Relaxed surfaces of Hf2ZrO (Cc)

Miller indices refer to the conventional cell with roughly a = 9.7 Å, b = 5.6 Å, c = 6.1 Å, beta = 122.3°. A slab's termination, or an adsorbate's site, needn't be the most stable one. Unless it was free, the lattice is the bulk crystal's, which may come from another functional.

A (001) slab (8 Hf, 4 O and 4 Zr atoms), relaxed in RPBE with the first 11 atoms held:
16
Lattice="5.6572 0 0 -2.8206 4.9039 0 0 0 24.0974" pbc="T T F"
Zr 2.541 1.273 6.303
Hf -0.249 2.881 6.361
Hf 2.584 4.515 6.356
O 3.513 2.884 7.601
Hf -1.176 4.481 8.849
Zr 4.436 1.242 8.853
Hf 1.647 2.901 8.852
O 0.68 4.5 10.15
Hf -0.216 2.869 11.447
Hf 2.561 1.209 11.451
Zr 2.569 4.523 11.452
O 0.693 1.246 12.695
Hf 4.453 1.319 13.978
Hf 1.695 2.842 13.984
Zr -1.253 4.466 13.998
O 3.497 2.834 15.014

A (001) slab with O added as an adsorbate (8 Hf, 5 O and 4 Zr atoms), relaxed in RPBE with the first 9 atoms held:
17
Lattice="5.6572 0 0 -2.8206 4.9039 0 0 0 24.0974" pbc="T T F"
O 3.496 2.832 6.572
Hf 4.45 1.318 7.609
Hf 1.696 2.849 7.603
Zr -1.249 4.463 7.585
O 0.693 1.251 8.849
Hf 2.561 1.209 10.147
Zr 2.569 4.523 10.146
Hf -0.216 2.869 10.15
O 0.68 4.5 11.447
Zr 4.44 1.242 12.783
Hf 1.643 2.894 12.789
Hf -1.177 4.504 12.786
O 3.513 2.894 14.026
Zr 2.492 1.288 15.337
Hf -0.246 2.824 15.298
Hf 2.643 4.559 15.32
O 0.624 1.257 16.347

A (001) slab with O added as an adsorbate (8 Hf, 5 O and 4 Zr atoms), relaxed in RPBE with the first 11 atoms held:
17
Lattice="5.6572 0 0 -2.8206 4.9039 0 0 0 24.0974" pbc="T T F"
Zr 2.541 1.273 6.303
Hf -0.249 2.881 6.361
Hf 2.584 4.515 6.356
O 3.513 2.884 7.601
Hf -1.176 4.481 8.849
Zr 4.436 1.242 8.853
Hf 1.647 2.901 8.852
O 0.68 4.5 10.15
Hf -0.216 2.869 11.447
Hf 2.561 1.209 11.451
Zr 2.569 4.523 11.452
O 0.694 1.246 12.715
Hf 4.409 1.25 14.024
Hf 1.651 2.916 14.034
Zr -1.156 4.462 14.036
O 3.499 2.852 14.987
O 0.735 4.518 14.989
